Relaxed surfaces of B3SiLiK (R-3m)

Miller indices refer to the conventional cell with roughly a = 4.9 Å, c = 27.9 Å. A slab's termination, or an adsorbate's site, needn't be the most stable one. Unless it was free, the lattice is the bulk crystal's, which may come from another functional.

A (0001) slab (12 B, 4 K, 4 Li and 4 Si atoms), relaxed in r2SCAN+rVV10:
24
Lattice="4.878 0 0 -2.439 4.2244 0 0 0 32.0136" pbc="T T F"
K 0 0 7.735
Si 2.439 1.408 9.577
Li 0 2.816 10.466
B 0.869 0.502 10.583
B 4.009 0.502 10.583
B 2.439 3.221 10.583
B 0 1.004 12.045
B -1.57 3.723 12.045
B 1.57 3.723 12.045
Li 2.439 1.408 12.163
Si 0 2.816 13.062
K 0 0 14.862
K 0 2.816 17.152
Si 0 0 18.951
Li 2.439 1.408 19.851
B 0 1.812 19.969
B -0.869 3.318 19.969
B 0.869 3.318 19.969
B -0.869 2.315 21.431
B 0.869 2.315 21.431
B 0 3.82 21.431
Li 0 0 21.548
Si 2.439 1.408 22.437
K 0 2.816 24.279
